Relaxed crystal structures

Cu3NbTe2Se2 (Cmm2), relaxed in r2SCAN+rVV10:
{"group": "Cmm2", "cell": {"a": 8.076, "b": 8.251, "c": 5.742}, "sites": [["Cu", "2a", 0, 0, 0], ["Cu", "4c", 0.25, 0.25, 0.4865], ["Nb", "2a", 0, 0, 0.4936], ["Te", "4d", 0.2685, 0, 0.7588], ["Se", "4e", 0, 0.2421, 0.2472]]}

Cu3VTe2Se2 (Cmm2), relaxed in r2SCAN+rVV10:
{"group": "Cmm2", "cell": {"a": 7.95, "b": 8.178, "c": 5.676}, "sites": [["Cu", "2a", 0, 0, 0], ["Cu", "4c", 0.25, 0.25, 0.4838], ["V", "2a", 0, 0, 0.4903], ["Te", "4d", 0.2636, 0, 0.7501], ["Se", "4e", 0, 0.2346, 0.2518]]}

Pb2GeTe2Se2 (P21/m), relaxed in r2SCAN+rVV10:
{"group": "P2_1/m", "cell": {"a": 7.418, "b": 6.904, "c": 8.501, "beta": 106.78}, "sites": [["Pb", "2e", 0.2645, 0.25, 0.0713], ["Pb", "2e", 0.2018, 0.25, 0.5513], ["Ge", "2e", 0.784, 0.25, 0.1997], ["Te", "2e", 0.5919, 0.25, 0.4064], ["Te", "2e", 0.5945, 0.25, 0.8938], ["Se", "4f", 1.0001, 0.0091, 0.7445]]}

K2TeSe3 (P21/c), relaxed in r2SCAN+rVV10:
{"group": "P2_1/c", "cell": {"a": 10.028, "b": 6.551, "c": 13.052, "beta": 105.22}, "sites": [["K", "4e", 0.0095, 0.2449, 0.1253], ["K", "4e", 0.3349, 0.2371, 0.4508], ["Te", "4e", 0.2868, 0.718, 0.1659], ["Se", "4e", 0.0278, 0.7424, 0.1319], ["Se", "4e", 0.3238, 0.7368, 0.4844], ["Se", "4e", 0.3441, 0.1513, 0.7032]]}
